Relaxed structures: amorphous SiO2/HfO2 with an oxide layer of 50% Ba and 50% Ti

Each slab has the added oxide between SiO2 below and HfO2 above. Learned potentials melted, quenched and relaxed it. DFT then relaxed only its middle, for up to 12 steps.

A slab (Ba4Hf24O108Si24Ti4), relaxed in r2SCAN:
164
Lattice="10.5 0 0 0 10.5 0 0 0 29" pbc="T T F"
O 3.771 7.743 5.09
O 9.585 5.311 5.193
O 9.465 2.635 5.316
O 9.933 0.17 5.368
O 1.26 6.575 5.367
O 5.697 9.625 5.37
O 1.648 9.165 5.468
O 7.476 1.032 5.731
O 9.752 8.157 5.746
Si 2.315 7.725 5.786
Si 10.224 6.617 5.931
O 6.062 6.858 5.861
Si 5.131 8.196 5.877
Si 9.016 1.282 6.084
O 4.958 1.707 6.067
Si 9.757 3.975 6.121
Si 0.182 9.459 6.084
Si 6.038 0.501 6.193
O 5.662 4.224 6.435
O 0.708 3.971 6.839
Si 4.71 3.021 7.005
O 3.136 3.356 7.033
Si 5.891 5.716 7.035
O 8.655 4.036 7.31
O 2.402 7.455 7.396
O 4.741 8.423 7.448
O 9.818 6.382 7.503
O 9.345 1.273 7.705
O 0.458 9.829 7.66
O 6.136 0.165 7.753
Si 1.774 3.389 7.904
O 4.539 5.926 7.927
O 7.151 5.95 8.024
Si 8.667 5.42 8.144
Si 3.788 7.325 8.203
O 1.317 1.88 8.335
Si 0.189 0.711 8.493
O 5.104 2.772 8.549
O 2.088 4.121 9.333
Si 6.051 10.497 9.406
O 8.805 5.272 9.745
O 3.577 7.64 9.74
O 4.531 10.099 9.838
O 10.243 0.443 10.014
O 1.997 9.832 9.997
Si 5.574 2.867 10.071
O 7.026 9.363 10.093
O 6.386 1.429 10.204
Si 3.386 9.103 10.391
O 6.556 4.106 10.471
O 4.143 2.94 10.818
Si 2.661 3.647 10.812
Si 7.603 5.352 10.915
O 6.902 6.843 11.003
Si 0.711 9.978 10.96
O 1.622 2.589 11.482
Si 6.984 8.429 11.483
O 0.009 8.653 11.479
Ba 9.191 2.49 11.794
O 2.849 4.939 11.785
O 3.245 8.79 11.97
O 8.386 4.904 12.221
O 5.719 9.041 12.324
O 0.801 0.292 12.364
O 8.201 8.565 12.533
O 3.859 0.613 12.801
Si 4.303 9.544 12.949
Ti 2.301 1.568 13.055
Ti 9.752 9.45 13.112
Si 3.376 4.686 13.341
O 5.037 4.466 13.371
O 8.918 0.633 13.623
O 6.968 2.33 13.669
O 2.899 3.151 13.701
Ba 10.176 6.022 13.717
Si 6.039 3.57 14.305
O 2.67 5.697 14.332
O 10.446 8.58 14.409
O 4.132 9.157 14.501
Si 7.733 1.164 14.616
O 1.518 1.163 14.661
O 9.896 3.682 14.873
O 6.775 10.439 15.021
O 7.075 4.538 15.059
O 5.139 2.764 15.405
Ti 5.477 9.368 15.803
O 8.406 1.875 15.93
Hf 0.436 2.356 15.892
O 5.76 7.708 16.267
Ba 1.88 9.629 16.263
O 2.018 3.455 16.38
Hf 8.398 4.086 16.427
Ti 3.836 3.491 16.458
O 9.543 5.753 16.55
Ba 1.874 6.137 16.835
O 4.62 10.393 17.048
O 0.047 0.719 17.078
O 4.314 5.079 17.072
O 10.028 3.168 17.688
O 7.314 5.288 17.891
O 4.017 2.544 18.024
O 7.24 2.707 18.021
O 3.77 7.651 18.02
O 0.127 7.869 17.973
O 7.276 0.106 18.063
Hf 5.547 6.645 18.064
O 7.38 7.833 18.142
Hf 8.96 1.267 18.193
Hf 8.987 6.642 18.313
Hf 5.59 1.17 18.38
O 2.084 9.969 18.944
O 1.948 4.835 19.108
O 5.342 4.989 19.526
O 9.262 10.223 19.498
Hf 0.299 3.71 19.595
Hf 3.602 3.797 19.614
Hf 7.148 3.981 19.581
O 9.196 5.035 19.591
Hf 3.663 8.876 19.57
Hf 0.435 8.987 19.59
Hf 7.332 9.162 19.606
O 5.361 10.219 19.704
O 9.082 2.401 19.997
O 5.59 7.69 19.96
O 1.985 2.519 20.096
O 5.6 2.466 20.057
O 9.022 7.765 20.105
O 2.026 7.741 20.168
O 0.277 3.629 21.7
O 3.782 3.628 21.694
O 7.281 3.629 21.697
O 0.281 8.88 21.71
O 3.783 8.88 21.71
O 7.285 8.883 21.711
O 0.281 1.102 21.897
O 3.781 1.101 21.897
O 7.281 1.101 21.904
O 0.283 6.354 21.898
O 3.783 6.354 21.893
O 7.282 6.356 21.899
Hf 2.031 2.218 22.18
Hf 5.531 2.216 22.182
Hf 9.03 2.219 22.186
Hf 2.033 7.471 22.191
Hf 5.532 7.471 22.19
Hf 9.033 7.472 22.192
Hf 0.281 4.882 23.284
Hf 3.781 4.881 23.279
Hf 7.28 4.881 23.282
Hf 0.281 10.136 23.293
Hf 3.781 10.135 23.294
Hf 7.281 10.133 23.297
O 2.032 3.589 23.649
O 2.031 0.785 23.715
O 5.528 0.782 23.718
O 9.032 0.784 23.718
O 5.53 3.587 23.651
O 9.028 3.589 23.657
O 2.033 6.029 23.712
O 5.529 6.028 23.711
O 9.031 6.029 23.712
O 2.031 8.841 23.664
O 5.533 8.839 23.666
O 9.034 8.841 23.667

A slab (Ba4Hf24O108Si24Ti4), relaxed in r2SCAN:
164
Lattice="10.5 0 0 0 10.5 0 0 0 29" pbc="T T F"
O 0.125 0.099 5.05
O 0.422 7.996 5.108
O 2.744 9.601 5.257
O 8.546 9.056 5.354
O 8.246 1.367 5.475
Si 1.164 9.407 5.516
O 8.871 6.288 5.617
O 7.656 3.997 5.659
Si 9.131 0.048 5.757
Si 9.46 7.758 5.838
O 4.395 0.877 6.207
O 6.388 6.367 6.194
O 4.925 8.612 6.272
Si 7.702 5.45 6.393
Si 3.871 9.848 6.442
Si 7.792 2.586 6.464
O 3.899 6.18 6.915
O 3.931 3.467 7.018
Si 5.206 7.167 6.955
O 6.352 2.299 7.118
O 1.158 9.436 7.128
Si 4.771 2.083 7.25
O 9.299 10.493 7.386
O 9.624 7.905 7.473
O 8.867 2.793 7.676
Si 3.706 4.853 7.85
Si 10.282 9.322 7.934
O 7.91 5.144 7.999
O 3.472 9.816 8.03
O 2.251 5.004 8.549
O 5.641 7.363 8.52
O 4.45 1.598 8.763
Si 8.786 3.986 8.786
O 10.227 4.769 9.01
O 4.831 5.013 9.018
Si 4.048 0.07 9.355
O 10.414 9.378 9.539
Si 1.152 4.614 9.704
Si 5.266 6.445 9.759
O 5.39 9.904 9.948
O 8.197 3.429 10.1
O 7.935 9.787 10.306
O 1.172 3.123 10.39
O 3.918 7.012 10.47
O 2.979 0.147 10.572
Ba 5.863 3.282 10.563
O 6.504 6.13 10.73
Si 9.483 10.025 10.71
O 9.915 1.079 10.813
O 1.573 5.663 10.913
Si 6.552 10.12 11.087
O 6.581 1.189 11.508
Si 0.381 2.182 11.477
Si 3.043 6.089 11.488
O 3.925 4.8 11.853
Si 2.726 0.321 12.197
O 9.669 9.334 12.157
O 1.529 1.408 12.334
Si 7.143 5.988 12.26
O 7.651 4.435 12.376
O 8.426 6.975 12.374
O 10.037 3.141 12.505
O 6.284 9.51 12.542
O 4.068 0.82 12.928
O 2.849 6.867 12.906
O 2.248 9.435 12.943
Si 9.405 8.049 13.114
O 0.421 7.431 13.25
Ti 5.868 1.253 13.268
Si 8.592 3.438 13.262
O 5.945 6.202 13.286
O 5.503 3.055 13.413
Si 1.906 8.008 13.625
Ti 4.574 4.601 13.684
O 7.87 2.065 13.759
O 3.161 3.748 14.278
Ba 1.036 4.869 14.277
O 9.008 4.403 14.499
O 8.85 8.353 14.575
Ba 6.09 8.481 14.829
O 6.031 0.751 15.026
O 2.116 7.798 15.207
O 9.876 1.574 15.446
O 4.8 5.294 15.453
Hf 7.872 1.381 15.812
O 7.192 6.348 16.217
Ba 4.332 2.54 16.272
O 10.116 6.613 16.343
Hf 8.709 5.082 16.374
O 8.091 9.989 16.35
O 7.402 3.256 16.477
Ti 9.253 8.621 16.541
Si 10.408 2.138 16.839
O 0.009 3.777 16.781
O 2.321 5.343 16.921
Ti 5.541 5.989 16.906
Hf 1.477 7.133 17.068
O 0.402 9.174 17.114
O 1.389 1.738 17.386
O 4.772 7.498 17.476
O 9.162 1.712 17.88
O 8.39 8.047 18.049
O 6.379 1.333 18.125
O 5.559 4.514 18.065
O 3.718 0.891 18.168
Hf 1.576 4.063 18.339
O 8.383 4.758 18.339
O 2.507 8.357 18.339
Hf 1.997 10.327 18.43
Hf 7.085 3.113 18.6
O 0.632 5.754 18.898
O 3.146 3.78 19.494
Hf 4.23 8.093 19.535
Hf 5.023 0.866 19.641
O 0.279 3.185 19.64
O 5.819 9.473 19.596
Hf 7.51 8.227 19.742
O 0.704 0.224 19.753
O 5.878 6.781 19.766
Hf 9.592 1.242 19.88
Hf 4.73 4.904 19.941
Hf 9.61 4.911 19.886
O 5.617 2.934 20.049
O 3.332 9.986 20.198
O 8.339 2.998 20.293
O 3.352 6.429 20.29
O 8.386 10.107 20.286
O 8.492 6.548 20.405
O 4.435 1.271 21.952
O 9.688 1.273 21.964
O 4.436 4.778 21.957
O 9.687 4.775 21.965
O 4.435 8.271 21.954
O 9.688 8.27 21.964
O 1.909 1.271 22.15
O 1.906 4.775 22.144
O 7.16 1.272 22.154
O 7.161 4.773 22.154
O 1.905 8.269 22.15
O 7.159 8.273 22.156
Hf 3.025 3.024 22.432
Hf 8.278 3.022 22.444
Hf 3.026 6.523 22.437
Hf 8.278 6.524 22.448
Hf 3.023 10.02 22.434
Hf 8.276 10.023 22.446
Hf 0.443 1.271 23.545
Hf 5.686 1.271 23.538
Hf 0.444 4.772 23.546
Hf 5.689 4.773 23.542
Hf 0.441 8.27 23.548
Hf 5.685 8.272 23.542
O 4.393 3.023 23.906
O 9.647 3.022 23.919
O 4.391 6.531 23.915
O 9.645 6.528 23.924
O 4.392 10.024 23.907
O 9.649 10.024 23.917
O 1.59 3.025 23.961
O 6.834 3.022 23.966
O 1.59 6.518 23.968
O 6.833 6.521 23.97
O 1.591 10.019 23.967
O 6.834 10.023 23.97

A slab (Ba4Hf24O108Si24Ti4), relaxed in r2SCAN:
164
Lattice="10.5 0 0 0 10.5 0 0 0 29" pbc="T T F"
O 7.008 1.477 5.152
O 7.602 4.289 5.185
O 7.91 9.407 5.237
O 3.692 1.853 5.352
O 8.846 6.849 5.41
O 3.615 4.779 5.452
O 2.352 7.379 5.528
O 5.194 10.15 5.556
O 0.074 8.82 5.76
Si 6.789 10.482 5.796
Si 7.038 2.917 5.922
O 2.514 9.981 5.854
Si 9.007 8.393 5.963
Si 3.836 0.393 6.106
Si 3.943 3.288 6.106
Si 7.943 5.652 6.057
Si 1.629 8.667 6.248
Si 2.973 6.073 6.275
O 6.534 6.389 6.369
O 5.534 3.272 6.462
O 1.665 5.462 7.026
O 8.116 2.613 7.088
O 2.869 3.189 7.336
O 4.109 6.675 7.281
O 8.678 5.124 7.421
O 6.96 10.434 7.417
O 0.127 3.354 7.64
O 8.649 8.45 7.561
O 3.984 0.674 7.711
Si 5.672 6.67 7.701
Si 1.584 4.051 7.804
Si 9.042 3.619 7.935
O 1.655 8.47 7.874
Si 7.398 9.168 8.337
O 6.181 8.06 8.396
O 5.913 5.393 8.669
Si 3.543 0.804 9.245
O 2.074 0.104 9.334
O 1.655 4.227 9.402
Si 1.823 8.992 9.406
O 8.954 3.249 9.534
O 7.709 9.643 9.822
O 3.265 2.21 9.907
Si 5.607 4.807 10.138
O 3.188 8.351 10.078
O 4.599 0.008 10.171
O 4.04 4.568 10.223
O 0.449 9.062 10.301
O 6.583 3.536 10.388
Si 2.757 3.662 10.457
O 7.914 7.073 10.66
Si 8.108 3.447 10.942
Si 7.426 8.555 11.004
Si 4.314 9.157 11.029
Ba 0.432 1.451 11.298
O 5.857 5.791 11.358
O 5.839 8.646 11.416
O 8.815 4.733 11.678
O 0.005 7.061 11.71
Si 10.339 8.654 11.799
O 2.068 3.492 11.864
O 8.344 2.291 12.062
O 8.644 8.916 12.088
Ti 8.785 6.454 12.243
O 3.468 9.358 12.379
Si 6.044 5.458 12.925
O 0.423 9.687 12.863
O 6.386 3.909 13.254
O 7.228 6.473 13.384
O 4.643 5.869 13.586
O 0.701 1.703 13.792
Ba 0.862 4.634 13.843
Si 3.81 9.713 13.949
O 4.932 0.313 14.049
Ti 7.713 2.701 13.953
O 9.706 6.862 13.96
Ti 0.677 0.171 14.601
O 4.307 8.285 14.621
O 8.829 3.873 14.685
O 2.467 10.209 14.733
O 7.931 1.118 14.88
Si 4.283 6.678 14.944
Ba 6.973 8.931 14.983
O 2.826 6.071 15.233
Si 9.72 7.354 15.502
Ba 3.792 2.158 15.619
O 9.956 8.986 15.66
O 6.602 3.07 15.793
O 5.427 6.398 16.057
O 8.295 6.77 16.081
O 0.387 0.906 16.303
Hf 7.759 4.851 16.265
O 0.357 6.548 16.261
O 1.313 3.812 16.434
O 5.911 0.167 16.549
Ti 7.128 1.497 16.634
Hf 1.961 5.764 17.021
Hf 0.103 2.65 17.58
O 9.106 4.189 17.592
O 8.758 1.287 17.656
O 3.263 7.438 17.672
Hf 10.075 9.911 17.722
O 3.712 4.81 17.842
O 8.344 8.907 17.808
O 3.526 1.037 17.884
O 6.657 4.891 17.908
Hf 5.136 6.408 18.178
O 5.704 8.389 18.248
O 6.349 1.664 18.45
O 0.93 8.787 18.533
Hf 5.145 10.35 18.453
O 0.589 0.966 18.789
O 1.418 3.205 19.044
O 1.494 6.05 19.031
Hf 2.409 7.914 19.401
Hf 2.434 1.298 19.5
Hf 8.027 4.93 19.496
Hf 7.52 8.313 19.511
Hf 7.924 1.133 19.618
Hf 2.807 4.545 19.617
O 6.578 6.475 19.69
O 3.536 9.89 19.869
O 6.509 10.094 19.931
O 8.777 2.975 20.003
O 3.898 6.386 20.015
O 9.075 6.485 19.965
O 9.089 9.985 19.972
O 3.771 2.82 20.079
O 2.591 1.194 21.665
O 7.84 1.177 21.664
O 2.591 4.688 21.658
O 7.841 4.678 21.659
O 2.59 8.197 21.662
O 7.84 8.181 21.663
O 5.12 1.185 21.858
O 10.37 1.188 21.86
O 5.12 4.685 21.854
O 10.37 4.685 21.86
O 5.12 8.188 21.856
O 10.368 8.19 21.862
Hf 4.005 2.936 22.143
Hf 9.256 2.935 22.146
Hf 4.008 6.437 22.14
Hf 9.258 6.434 22.145
Hf 4.003 9.938 22.147
Hf 9.254 9.937 22.149
Hf 6.589 1.18 23.249
Hf 1.345 4.688 23.247
Hf 6.593 4.68 23.244
Hf 1.343 8.191 23.249
Hf 6.591 8.181 23.247
Hf 1.34 1.19 23.252
O 2.638 2.943 23.62
O 7.885 2.929 23.617
O 2.641 6.44 23.613
O 7.89 6.425 23.617
O 2.636 9.942 23.622
O 7.885 9.926 23.623
O 0.195 2.94 23.676
O 5.444 2.934 23.671
O 0.2 6.44 23.671
O 5.447 6.434 23.668
O 0.193 9.942 23.678
O 5.443 9.933 23.675

A slab (Ba4Hf24O108Si24Ti4), relaxed in r2SCAN:
164
Lattice="10.5 0 0 0 10.5 0 0 0 29" pbc="T T F"
O 0.666 5.363 5.015
O 9.705 2.914 5.096
O 2.442 7.147 5.384
O 10.183 0.298 5.524
O 4.953 0.424 5.455
O 7.594 1.298 5.535
O 0.193 8.203 5.621
O 2.316 9.972 5.621
Si 10.303 4.247 5.83
Si 0.956 6.766 5.838
Si 9.18 1.547 5.873
O 4.221 5.457 5.863
O 5.508 2.968 5.99
Si 6.073 1.426 6.137
O 6.653 5.391 6.128
O 4.506 8.368 6.083
Si 0.749 9.684 6.087
Si 3.874 9.891 6.158
O 9.153 5.271 6.289
Si 3.725 6.947 6.32
Si 5.353 4.503 6.507
Si 7.882 5.614 7.133
O 0.578 3.699 7.151
O 0.909 6.389 7.437
O 9.308 1.839 7.472
O 6.154 0.969 7.703
O 0.769 9.697 7.72
O 3.804 10.355 7.722
O 7.91 7.113 7.784
O 3.369 6.848 7.916
O 5.13 4.514 8.128
Si 10.492 2.656 8.247
O 7.689 4.542 8.355
O 1.204 1.643 8.625
Si 2.011 6.292 8.623
Si 4.909 0.551 8.672
Si 1.016 0.098 9.076
O 2.199 4.768 9.216
Si 7.626 6.938 9.432
O 9.717 3.382 9.547
O 4.288 1.695 9.592
O 5.501 9.853 9.568
Si 5.689 4.717 9.673
O 6.155 6.293 9.728
Si 8.393 4.316 9.779
O 10.181 10.443 9.944
O 1.654 7.175 9.964
O 8.728 5.894 10.139
O 7.658 8.384 10.066
O 2.252 0.05 10.155
O 6.95 3.868 10.445
O 4.412 4.502 10.638
Si 6.725 9.603 10.563
O 7.73 0.355 10.664
Si 2.81 4.277 10.665
Si 3.221 1.264 10.764
O 2.475 2.717 11.046
Si 9.236 0.142 11.231
Si 1.772 6.9 11.585
O 2.143 5.306 11.759
O 3.906 0.538 12.018
O 6.034 9.273 11.984
O 9.294 9.246 12.057
O 9.665 1.334 12.227
O 2.929 7.857 12.241
O 0.348 7.139 12.355
Ti 4.581 8.572 12.818
Si 9.691 8.065 13.075
O 7.018 1.252 13.199
O 8.373 7.137 13.454
Ti 5.292 0.939 13.601
O 5.613 7.287 13.641
O 4.295 2.406 13.659
Ba 1.748 0.08 13.888
Ti 8.729 1.709 13.868
O 4.356 9.712 14.161
Si 7.064 7.489 14.387
O 10.256 8.778 14.396
O 8.315 3.276 14.589
O 0.004 1.736 14.76
O 7.307 9.036 14.856
O 2.904 4.346 15.035
Ba 0.381 4.65 14.993
Ti 4.093 3.138 15.357
O 5.706 1.222 15.503
O 1.57 6.935 15.504
O 8.265 0.798 15.553
O 5.676 4.004 15.693
O 6.841 6.676 15.751
Ba 4.013 6.446 16.045
Si 7.774 9.861 16.165
Hf 7.113 2.751 16.255
Hf 0.209 7.997 16.322
O 3.369 1.699 16.411
O 1.141 10.143 16.489
Hf 10.351 1.323 16.703
O 9.476 6.414 16.653
O 0.933 2.966 17.095
O 9.044 9.428 17.097
Hf 4.897 0.536 17.328
O 6.647 9.789 17.347
O 8.79 2.278 17.474
Hf 7.581 6.196 17.531
O 3.847 4.018 17.703
O 3.963 9.042 17.744
O 7.518 4.269 17.791
O 6.17 1.918 17.98
O 1.087 8.052 18.115
Hf 2.521 2.599 18.234
Hf 2.093 9.726 18.373
O 5.579 6.4 18.513
O 3.486 0.896 18.748
O 0.855 0.963 18.79
O 8.317 7.357 18.911
Hf 7.949 9.27 19.166
Hf 7.704 2.772 19.288
Hf 4.424 4.755 19.428
O 8.293 0.837 19.494
Ba 0.564 6.066 19.543
O 3.22 6.336 19.52
Hf 4.422 7.939 19.517
O 2.684 3.657 19.993
O 6.129 8.966 20.036
O 9.581 3.123 20.089
O 6.114 3.789 20.116
O 2.734 8.984 20.119
O 9.729 9.478 20.158
Hf 10.151 1.046 20.307
O 0.861 7.519 21.749
O 0.852 2.268 21.767
O 4.355 2.266 21.762
O 7.854 2.27 21.762
O 4.355 7.517 21.76
O 7.854 7.519 21.753
O 0.859 10.049 21.946
O 0.861 4.794 21.951
O 4.358 4.793 21.952
O 7.858 4.797 21.95
O 4.36 10.045 21.959
O 7.857 10.047 21.953
Hf 2.609 3.678 22.246
Hf 6.108 3.68 22.241
Hf 9.607 3.682 22.247
Hf 2.607 8.931 22.238
Hf 6.108 8.931 22.243
Hf 9.608 8.934 22.232
Hf 0.857 1.013 23.347
Hf 4.359 1.017 23.348
Hf 7.858 1.018 23.346
Hf 0.861 6.271 23.335
Hf 4.359 6.264 23.343
Hf 7.859 6.269 23.338
O 2.607 2.31 23.722
O 6.106 2.311 23.717
O 9.601 2.314 23.724
O 2.603 7.562 23.713
O 6.111 7.56 23.715
O 9.609 7.565 23.703
O 2.61 5.12 23.767
O 6.109 5.118 23.766
O 9.61 5.125 23.765
O 2.604 10.368 23.766
O 6.111 10.368 23.774
O 9.61 10.37 23.763

A slab (Ba4Hf24O108Si24Ti4), relaxed in r2SCAN:
164
Lattice="10.5 0 0 0 10.5 0 0 0 30" pbc="T T F"
O 9.567 7.525 5.427
O 6.724 8.22 5.405
O 1.742 6.793 5.883
O 4.538 7.1 5.926
Si 8.147 7.855 6.195
Si 5.357 8.448 6.344
Si 0.199 6.823 6.405
O 7.968 3.675 6.575
O 10.166 5.298 6.655
Si 3.17 6.574 6.655
O 4.016 9.436 6.686
O 6.979 1.038 6.868
O 5.403 3.307 6.856
O 3.407 5.007 6.907
O 7.877 6.436 7.04
O 8.493 9.266 6.977
Si 6.842 2.643 7.203
Si 8.683 5.002 7.261
O 6.141 8.973 7.701
Si 7.304 10.127 7.689
Si 4.506 4.257 7.822
O 0.11 7.643 7.807
O 3.148 7.397 8.059
Si 3.329 9.028 8.134
O 1.824 9.548 8.384
O 5.345 5.358 8.736
O 6.963 2.756 8.813
O 3.683 3.305 8.833
O 8.854 4.557 8.834
Si 0.592 8.653 8.971
O 7.638 0.006 9.215
O 9.391 1.949 9.461
O 4.172 9.455 9.45
O 10.077 9.801 9.454
Si 8.343 3.224 9.614
Si 9.034 0.414 9.916
Si 5.329 5.74 10.301
O 0.923 7.75 10.26
Si 3.926 3.054 10.446
O 6.564 8.522 10.516
Si 4.957 8.657 10.631
O 4.436 7.07 10.713
O 6.821 5.995 10.789
O 4.744 1.712 10.901
O 4.612 4.447 11.031
O 8.065 3.58 11.147
O 2.532 3 11.305
O 8.96 7.477 11.258
Si 7.364 7.406 11.446
O 8.937 0.329 11.536
Si 0.062 7.585 11.66
O 0.933 0.987 11.918
O 4.531 9.594 11.87
Si 4.686 0.665 12.198
O 0.205 9.015 12.432
Si 10.241 0.028 12.465
Si 2.064 1.954 12.488
O 0.692 6.432 12.51
Si 8.279 3.945 12.728
O 6.708 7.625 12.896
O 3.342 1.108 12.993
O 9.866 3.723 13.017
Ba 2.831 5.524 13.043
O 5.964 0.75 13.164
O 7.782 5.329 13.341
O 7.494 2.79 13.524
O 1.623 2.829 13.769
O 10.002 0.426 13.985
Ti 6.313 6.348 14.223
Si 6.607 1.728 14.297
Si 0.268 3.559 14.351
O 5.257 4.805 14.508
O 4.774 7.373 14.904
O 0.758 4.861 15.093
O 7.716 0.909 15.238
Si 9.371 1.079 15.295
O 5.46 2.216 15.276
O 9.932 2.608 15.384
O 7.013 6.724 15.818
Ti 5.323 4.015 16.261
Ba 9.11 5.785 16.616
Ba 2.169 6.452 16.614
O 9.611 0.291 16.653
Ti 5.341 7.355 16.689
Ba 4.215 0.511 16.896
O 4.651 5.682 16.959
O 6.946 3.93 17.072
O 3.934 3.108 17.21
O 0.156 7.776 17.227
O 6.855 9.042 17.229
O 3.905 8.406 17.295
Ti 7.854 0.059 17.371
O 6.695 1.315 17.946
O 5.546 7.116 18.928
O 1.763 2.043 19.032
O 9.081 2.003 19.009
Hf 7.303 3.204 19.006
O 9.011 4.518 18.985
O 1.771 4.6 18.964
O 8.747 7.266 19.019
O 1.977 9.749 19.005
O 8.683 9.856 18.957
Hf 3.451 3.358 19.144
O 2.004 7.248 19.062
Hf 0.203 8.341 19.055
O 5.335 9.717 19.23
O 5.407 4.1 19.275
Hf 3.665 8.436 19.392
Hf 7.105 8.395 19.423
Hf 0.153 3.18 19.531
O 3.895 1.656 20.169
Hf 1.882 0.556 20.509
Hf 5.456 5.722 20.547
Hf 8.933 0.636 20.584
O 7.067 1.754 20.56
Hf 1.91 5.887 20.593
Hf 8.863 5.876 20.573
Hf 5.477 0.547 20.67
O 0.135 6.971 20.654
O 3.756 6.935 20.794
O 7.266 4.433 20.942
O 7.102 6.964 20.915
O 0.104 9.764 20.877
O 0.159 1.772 20.971
O 3.531 4.424 20.985
O 0.163 4.483 21.073
O 3.572 9.745 21.08
O 7.211 9.698 21.065
O 1.894 0.347 22.7
O 5.405 0.348 22.697
O 8.899 0.354 22.697
O 1.902 5.596 22.692
O 5.397 5.599 22.694
O 8.898 5.602 22.691
O 1.899 3.067 22.888
O 5.398 3.069 22.884
O 8.899 3.074 22.892
O 1.897 8.319 22.889
O 5.398 8.321 22.893
O 8.897 8.324 22.888
Hf 0.15 4.186 23.175
Hf 3.649 4.185 23.175
Hf 7.147 4.188 23.174
Hf 0.147 9.439 23.181
Hf 3.647 9.433 23.18
Hf 7.148 9.44 23.182
Hf 1.898 1.6 24.282
Hf 5.399 1.602 24.279
Hf 8.898 1.601 24.283
Hf 1.897 6.847 24.278
Hf 5.397 6.848 24.281
Hf 8.897 6.852 24.276
O 3.65 0.305 24.649
O 0.15 5.555 24.646
O 3.648 5.553 24.65
O 7.147 5.556 24.649
O 0.145 0.306 24.658
O 7.152 0.307 24.657
O 0.149 2.749 24.706
O 3.649 2.747 24.705
O 7.146 2.75 24.703
O 0.146 7.997 24.705
O 3.645 7.995 24.708
O 7.148 7.997 24.706

A slab (Ba4Hf24O108Si24Ti4), relaxed in r2SCAN:
164
Lattice="10.5 0 0 0 10.5 0 0 0 29" pbc="T T F"
O 8.241 4.316 5.043
O 5.349 4.508 5.175
O 0.232 5.026 5.162
O 10.277 2.437 5.564
O 2.716 5.594 5.576
O 0.695 7.567 5.632
Si 9.689 3.949 5.748
O 0.072 10.287 5.811
Si 6.854 4.629 5.857
O 8.18 1.117 6.005
Si 1.188 6.043 5.98
O 2.595 9.152 5.991
Si 3.985 4.705 6.101
O 5.634 1.477 6.224
O 3.477 3.138 6.339
Si 0.996 9.025 6.299
Si 9.772 1.103 6.363
O 6.851 6.189 6.367
O 5.046 8.304 6.804
Si 7.044 1.832 6.919
Si 4.295 1.884 7.037
O 6.988 3.467 7.009
Si 3.743 9.258 7.141
Si 5.669 6.847 7.307
O 3.729 0.395 7.354
O 9.613 4.097 7.375
O 4.532 5.652 7.351
O 0.929 5.877 7.591
O 0.747 9.041 7.91
O 9.845 1.242 8.014
O 7.288 1.22 8.415
O 4.702 2.615 8.421
Si 10.188 5.199 8.414
O 3.22 8.6 8.534
O 8.946 6.193 8.698
O 6.398 7.083 8.732
Si 8.721 1.338 9.19
Si 1.764 9.065 9.168
Si 7.771 6.904 9.514
O 8.303 8.397 9.674
O 0.448 4.737 9.772
O 2.122 0.013 9.857
Si 4.451 3.3 9.851
O 2.869 3.603 9.932
O 8.589 2.703 10.079
O 5.362 4.625 10.126
O 9.078 0.19 10.265
O 1.112 8.221 10.373
Si 1.919 4.794 10.561
O 2.732 6.112 10.758
O 7.332 6.227 10.911
Si 8.517 9.332 10.931
O 4.957 2.216 10.961
O 0.72 1.85 11.098
Si 1.762 0.637 11.307
Si 6.219 5.141 11.408
Si 8.214 2.876 11.649
O 7.134 9.563 11.722
Si 0.619 8.455 11.941
O 7.072 3.923 12.001
Ba 3.805 7.926 12.046
O 9.513 8.617 11.983
O 1.492 4.182 12.07
O 3.003 1.142 12.217
Si 0.553 2.893 12.337
O 1.186 9.968 12.265
O 7.748 1.531 12.372
Si 4.526 1.698 12.429
O 9.517 3.399 12.461
O 5.281 5.722 12.591
Si 7.006 0.183 12.923
O 5.389 0.4 12.873
O 1.229 7.433 12.952
O 4.613 2.804 13.578
O 0.892 2.15 13.707
O 7.738 10.308 14.263
Ba 1.793 5.498 14.506
Ti 5.507 5.952 14.515
O 7.047 6.563 14.499
O 4.052 7.154 14.594
O 2.926 9.866 14.732
Ti 1.891 0.913 14.793
Ba 8.961 2.299 15.243
Ti 4.737 2.595 15.49
O 2.979 2.075 15.589
Ba 8.353 8.357 15.634
O 5.428 4.404 15.729
O 5.845 1.294 15.809
O 0.139 4.263 15.854
O 0.581 0.736 15.964
Hf 3.588 8.53 16.005
O 5.658 8.034 16.341
O 1.996 7.359 16.432
O 4.461 9.871 17.535
O 7.127 2.695 17.645
O 7.188 6.13 17.65
O 1.989 9.614 17.642
O 9.764 2.414 17.736
O 4.596 2.678 17.655
O 9.943 6.271 17.696
O 7.146 9.574 17.716
Hf 0.418 4.257 17.755
O 4.717 6.142 17.836
O 9.937 9.438 17.754
Hf 6.01 0.792 17.861
Hf 5.94 4.407 17.977
Hf 0.806 7.853 18.047
Hf 0.729 0.825 18.072
O 1.767 2.715 18.114
Ti 6.059 7.653 18.05
O 1.923 5.404 18.45
Hf 8.604 6.132 19.24
Hf 3.353 9.642 19.218
Hf 3.394 2.475 19.256
Hf 8.454 2.619 19.26
Hf 3.435 6.209 19.322
Hf 8.555 9.585 19.261
O 7.423 0.866 19.421
O 2.206 0.783 19.547
O 7.326 4.407 19.491
O 7.462 7.83 19.462
O 2.246 7.881 19.456
O 4.747 0.887 19.634
O 9.886 4.333 19.635
O 4.787 7.962 19.619
O 9.968 0.777 19.71
O 4.509 4.309 19.668
O 9.99 7.82 19.768
O 3.566 2.604 21.377
O 8.815 2.598 21.377
O 3.564 6.099 21.377
O 8.814 6.102 21.377
O 3.563 9.598 21.375
O 8.813 9.601 21.378
O 0.845 2.599 21.573
O 6.093 2.599 21.575
O 0.843 6.095 21.574
O 6.093 6.101 21.572
O 0.841 9.598 21.573
O 6.094 9.6 21.574
Hf 4.981 0.849 21.858
Hf 10.23 0.849 21.859
Hf 10.23 4.347 21.86
Hf 4.979 4.35 21.86
Hf 10.229 7.846 21.859
Hf 4.979 7.851 21.859
Hf 2.317 2.599 22.963
Hf 7.567 2.599 22.964
Hf 2.317 6.096 22.963
Hf 7.565 6.1 22.962
Hf 2.316 9.597 22.96
Hf 7.567 9.599 22.964
O 3.614 0.851 23.328
O 8.864 0.852 23.335
O 3.613 4.352 23.335
O 8.861 4.35 23.332
O 3.614 7.849 23.334
O 8.865 7.849 23.335
O 1.172 0.849 23.386
O 6.421 0.849 23.389
O 1.17 4.347 23.39
O 6.42 4.351 23.387
O 1.172 7.847 23.384
O 6.422 7.852 23.386
